Relaxed crystal structures

CoReO4 (Cmmm), relaxed in r2SCAN+U:
{"group": "Cmmm", "cell": {"a": 6.413, "b": 6.572, "c": 3.073}, "sites": [["Co", "2a", 0, 0, 0], ["Re", "2c", 0.5, 0, 0.5], ["O", "4h", 0.2156, 0, 0.5], ["O", "4i", 0, 0.3104, 0]]}

Cs2CoO3 (C2/m), relaxed in r2SCAN+U:
{"group": "C2/m", "cell": {"a": 12.137, "b": 6.298, "c": 8.618, "beta": 126.79}, "sites": [["Cs", "4i", 0.3064, 0.5, 0.195], ["Cs", "4i", 0.0672, 0.5, 0.3418], ["Co", "4i", 0.1132, 0, 0.1723], ["O", "4i", 0.2749, 0, 0.2202], ["O", "4i", 0.1164, 0, 0.3774], ["O", "4g", 0, 0.2166, 0]]}

Cs2CoO3 (Cc), relaxed in r2SCAN+U:
{"group": "Cc", "cell": {"a": 6.511, "b": 11.786, "c": 7.829, "beta": 102.27}, "sites": [["Cs", "4a", 0, 0, 0], ["Cs", "4a", 0.0045, 0.3358, 0.2435], ["Co", "4a", 0.4946, 0.1681, 0.2442], ["O", "4a", 0.1629, 0.4201, 0.6731], ["O", "4a", 0.2904, 0.1221, 0.3234], ["O", "4a", 0.491, 0.31, 0.2484]]}

Cs2Co2O5 (C2/m), relaxed in r2SCAN+U:
{"group": "C2/m", "cell": {"a": 11.009, "b": 3.812, "c": 7.497, "beta": 99.86}, "sites": [["Cs", "4i", 0.6035, 0, 0.3338], ["Co", "4i", 0.8547, 0, 0.0862], ["O", "2a", 0, 0, 0], ["O", "4i", 0.8813, 0, 0.3202], ["O", "4i", 0.6841, 0, 0.9621]]}

Cs2Co2O5 (C2/m), relaxed in r2SCAN+U:
{"group": "C2/m", "cell": {"a": 10.93, "b": 3.866, "c": 7.445, "beta": 101.62}, "sites": [["Cs", "4i", 0.6, 0, 0.3295], ["Co", "4i", 0.8497, 0, 0.0843], ["O", "2a", 0, 0, 0], ["O", "4i", 0.8815, 0, 0.3158], ["O", "4i", 0.6814, 0, 0.9597]]}

K2CoO3 (C2/m), relaxed in r2SCAN+U:
{"group": "C2/m", "cell": {"a": 11.191, "b": 5.779, "c": 7.858, "beta": 126.45}, "sites": [["K", "4i", 0.3089, 0.5, 0.1979], ["K", "4i", 0.0677, 0.5, 0.3412], ["Co", "4i", 0.1218, 0, 0.1848], ["O", "4i", 0.2936, 0, 0.2281], ["O", "4i", 0.123, 0, 0.4072], ["O", "4g", 0, 0.2362, 0]]}

Cs2CoO3 (P-6m2), relaxed in r2SCAN+U:
{"group": "P-6m2", "cell": {"a": 10.021, "c": 6.221}, "sites": [["Cs", "3k", 0.4694, 0.5306, 0.5], ["Cs", "3j", 0.8677, 0.1323, 0], ["Co", "3k", 0.1089, 0.8911, 0.5], ["O", "3k", 0.8972, 0.1028, 0.5], ["O", "6n", 0.1664, 0.8336, 0.2695]]}
